Relaxed crystal structures

LaBiSnS5 (I4/mmm), relaxed in r2SCAN+rVV10:
{"group": "I4/mmm", "cell": {"a": 6.681, "c": 16.909}, "sites": [["La", "4d", 0, 0.5, 0.25], ["Bi", "4c", 0, 0.5, 0], ["Sn", "4e", 0, 0, 0.1184], ["S", "4e", 0, 0, 0.259], ["S", "16m", 0.2427, 0.2427, 0.3958]]}

LaBiSnS5 (Pmc21), relaxed in r2SCAN+rVV10:
{"group": "Pmc2_1", "cell": {"a": 3.97, "b": 11.364, "c": 7.971}, "sites": [["La", "2b", 0.5, 0.085, 0.074], ["Bi", "2b", 0.5, 0.4292, 1.0152], ["Sn", "2a", 0, 0.754, 0.0192], ["S", "2a", 0, 0.2555, 0.0054], ["S", "2b", 0.5, 0.8337, 0.1898], ["S", "2b", 0.5, 0.6764, 0.8327], ["S", "2a", 0, 0.9493, 0.8587], ["S", "2a", 0, 0.5576, 0.1777]]}

LaBiSnS5 (P2/m), relaxed in r2SCAN+rVV10:
{"group": "P2/m", "cell": {"a": 11.442, "b": 3.934, "c": 7.902, "beta": 89.21}, "sites": [["Bi", "2n", 0.3268, 0.5, 0.0391], ["La", "2n", 0.1727, 0.5, 0.5471], ["Sn", "1a", 0, 0, 0], ["Sn", "1g", 0.5, 0, 0.5], ["S", "1d", 0.5, 0, 0], ["S", "1c", 0, 0, 0.5], ["S", "2n", 0.0777, 0.5, 0.1797], ["S", "2n", 0.415, 0.5, 0.6758], ["S", "2m", 0.1979, 0, 0.8421], ["S", "2m", 0.3071, 0, 0.3347]]}

LaBiSnS5 (Pnma), relaxed in r2SCAN+rVV10:
{"group": "Pnma", "cell": {"a": 8.448, "b": 3.927, "c": 24.593}, "sites": [["La", "4c", 0.3192, 0.75, 0.2872], ["Bi", "4c", 0.0639, 0.75, 0.4231], ["Sn", "4c", 0.6883, 0.25, 0.3674], ["S", "4c", 0.5892, 0.25, 0.2691], ["S", "4c", 0.8853, 0.75, 0.3338], ["S", "4c", 0.5169, 0.75, 0.3932], ["S", "4c", 0.8542, 0.25, 0.456], ["S", "4c", 0.2305, 0.25, 0.3655]]}

LaBiSnS5 (Pbam), relaxed in r2SCAN+rVV10:
{"group": "Pbam", "cell": {"a": 8.288, "b": 11.327, "c": 7.964}, "sites": [["La", "4g", 0.0732, 0.3289, 0], ["Bi", "4h", 0.043, 0.6701, 0.5], ["Sn", "4e", 0, 0, 0.2389], ["S", "4f", 0, 0.5, 0.2563], ["S", "4g", 0.1876, 0.0711, 0], ["S", "4h", 0.1526, 0.0915, 0.5], ["S", "8i", 0.1501, 0.8053, 0.2329]]}

LaBiZrS5 (P21/c), no spin, relaxed in r2SCAN+rVV10:
{"group": "P2_1/c", "cell": {"a": 8.134, "b": 7.539, "c": 11.575, "beta": 89.31}, "sites": [["La", "4e", 1.0082, 0.0577, 0.1737], ["Bi", "4e", 0.5268, -0.0215, 0.1737], ["Zr", "4e", 0.2439, 0.579, 0.0041], ["S", "4e", 0.0398, 0.1803, 0.4292], ["S", "4e", 0.4696, 0.1534, 0.4153], ["S", "4e", 0.2394, 0.361, 0.1858], ["S", "4e", 0.2561, 0.5614, 0.5021], ["S", "4e", 0.2428, 0.8316, 0.2904]]}

LaBiSnS5 (Pnnm), relaxed in r2SCAN+rVV10:
{"group": "Pnnm", "cell": {"a": 7.967, "b": 11.405, "c": 7.934}, "sites": [["La", "4g", 0.0549, 0.3309, 0], ["Bi", "4g", 0.496, 0.8255, 0], ["Sn", "4e", 0, 0, 0.2593], ["S", "4f", 0, 0.5, 0.2588], ["S", "4g", 0.171, 0.0831, 0], ["S", "4g", 0.3139, 0.5749, 0], ["S", "8h", 0.1587, 0.804, 0.2498]]}

LaBiSnS5 (P2/m), relaxed in r2SCAN+rVV10:
{"group": "P2/m", "cell": {"a": 11.317, "b": 3.948, "c": 40.839, "beta": 90.45}, "sites": [["Sn", "1a", 0, 0, 0], ["S", "1d", 0.5, 0, 0], ["Bi", "2n", 0.3236, 0.5, 0.9934], ["S", "2n", 0.0925, 0.5, 0.0325], ["S", "2m", 0.184, 0, 0.964], ["Sn", "2m", 0.4999, 0, 0.1023], ["S", "2m", 0.0083, 0, 0.106], ["Bi", "2n", 0.1891, 0.5, 0.0956], ["Bi", "2n", 0.8337, 0.5, 0.1063], ["S", "2n", 0.4093, 0.5, 0.1341], ["S", "2n", 0.5962, 0.5, 0.0694], ["S", "2m", 0.3146, 0, 0.0651], ["S", "2m", 0.6901, 0, 0.1371], ["Sn", "2m", -0.0104, 0, 0.2039], ["S", "2m", 0.4831, 0, 0.2003], ["Bi", "2n", 0.289, 0.5, 0.2161], ["Bi", "2n", 0.6422, 0.5, 0.2011], ["S", "2n", 0.0641, 0.5, 0.2413], ["S", "2n", 0.905, 0.5, 0.1711], ["S", "2m", 0.1926, 0, 0.1779], ["S", "2m", 0.798, 0, 0.2367], ["Sn", "2m", 0.4954, 0, 0.3018], ["S", "2m", 0.004, 0, 0.3043], ["La", "2n", 0.1735, 0.5, 0.3185], ["La", "2n", 0.8315, 0.5, 0.2914], ["S", "2n", 0.4329, 0.5, 0.339], ["S", "2n", 0.579, 0.5, 0.2672], ["S", "2m", 0.2953, 0, 0.2747], ["S", "2m", 0.6969, 0, 0.3319], ["Sn", "2m", -0.0022, 0, 0.4016], ["S", "2m", 0.4951, 0, 0.4015], ["La", "2n", 0.3273, 0.5, 0.4177], ["La", "2n", 0.6654, 0.5, 0.3868], ["S", "2n", 0.0666, 0.5, 0.4387], ["S", "2n", 0.9262, 0.5, 0.3652], ["S", "2m", 0.2007, 0, 0.3744], ["S", "2m", 0.796, 0, 0.4297], ["Sn", "1g", 0.5, 0, 0.5], ["S", "1c", 0, 0, 0.5], ["La", "2n", 0.1697, 0.5, 0.5155], ["S", "2n", 0.4327, 0.5, 0.537], ["S", "2m", 0.2965, 0, 0.4725]]}

LaBiSnS5 (P21/m), relaxed in r2SCAN+rVV10:
{"group": "P2_1/m", "cell": {"a": 8.234, "b": 4.029, "c": 11.813, "beta": 105.98}, "sites": [["La", "2e", 0.3429, 0.25, 0.2875], ["Bi", "2e", 0.7974, 0.25, 0.0476], ["Sn", "2e", 0.1928, 0.25, 0.5658], ["S", "2e", 0.0944, 0.75, 0.1418], ["S", "2e", 0.6112, 0.75, 0.944], ["S", "2e", 0.0228, 0.75, 0.6311], ["S", "2e", 0.4106, 0.25, 0.7475], ["S", "2e", 0.3407, 0.75, 0.4845]]}

LaBiSnS5 (Pnma), relaxed in r2SCAN+rVV10:
{"group": "Pbnm", "cell": {"a": 11.423, "b": 8.041, "c": 7.888}, "sites": [["La", "4c", 0.3283, 0.0477, 0.25], ["Bi", "4c", 0.677, 0.0028, 0.25], ["Sn", "4a", 0, 0, 0], ["S", "4b", 0.5, 0, 0], ["S", "4c", 0.0813, 0.1713, 0.25], ["S", "4c", 0.9157, 0.8242, 0.25], ["S", "8d", 0.1935, 0.8379, 0.0009]]}

LaBiSnS5 (Pmc21), relaxed in r2SCAN+rVV10:
{"group": "Pmc2_1", "cell": {"a": 3.96, "b": 56.581, "c": 8.04}, "sites": [["La", "2b", 0.5, 0.0161, 0.0766], ["S", "2a", 0, 0.0096, 0.3578], ["S", "2b", 0.5, 0.0361, 0.6875], ["Sn", "2a", 0, 0.0499, 0.5007], ["S", "2a", 0, 0.0501, 0.0005], ["S", "2b", 0.5, 0.0637, 0.3134], ["S", "2a", 0, 0.0903, 0.643], ["La", "2b", 0.5, 0.0841, 0.9239], ["La", "2b", 0.5, 0.1158, 0.4233], ["S", "2a", 0, 0.1097, 0.1424], ["S", "2b", 0.5, 0.1363, 0.8143], ["Sn", "2a", 0, 0.1503, 0.0007], ["S", "2a", 0, 0.1496, 0.4993], ["S", "2b", 0.5, 0.1643, 0.1877], ["S", "2a", 0, 0.1905, 0.8574], ["La", "2b", 0.5, 0.1836, 0.574], ["La", "2b", 0.5, 0.2164, 0.0765], ["S", "2a", 0, 0.2104, 0.3591], ["S", "2b", 0.5, 0.234, 0.6898], ["Sn", "2a", 0, 0.2497, 0.519], ["S", "2a", 0, 0.2507, 0.0072], ["S", "2b", 0.5, 0.2655, 0.335], ["S", "2a", 0, 0.2891, 0.6755], ["Bi", "2b", 0.5, 0.2859, 0.0185], ["Bi", "2b", 0.5, 0.315, 0.5147], ["S", "2a", 0, 0.3121, 0.1801], ["S", "2b", 0.5, 0.3327, 0.8414], ["Sn", "2a", 0, 0.3502, 0.0093], ["S", "2a", 0, 0.3502, 0.5111], ["S", "2b", 0.5, 0.368, 0.1765], ["S", "2a", 0, 0.3887, 0.8415], ["Bi", "2b", 0.5, 0.3856, 0.5047], ["Bi", "2b", 0.5, 0.4148, 0.0046], ["S", "2a", 0, 0.4117, 0.342], ["S", "2b", 0.5, 0.4323, 0.6768], ["Sn", "2a", 0, 0.4501, 0.51], ["S", "2a", 0, 0.4501, 0.0099], ["S", "2b", 0.5, 0.4678, 0.3426], ["S", "2a", 0, 0.4885, 0.6781], ["Bi", "2b", 0.5, 0.4853, 0.0147]]}

LaBiSnS5 (Pnma), relaxed in r2SCAN+rVV10:
{"group": "Pnma", "cell": {"a": 11.295, "b": 7.838, "c": 8.332}, "sites": [["La", "4c", 0.1708, 0.25, 0.4068], ["Bi", "4c", 0.3648, 0.25, 0.852], ["Sn", "4a", 0, 0, 0], ["S", "4b", 0, 0, 0.5], ["S", "4c", 0.0671, 0.25, 0.8086], ["S", "4c", 0.435, 0.25, 0.3199], ["S", "8d", 0.2022, -0.0003, 0.132]]}
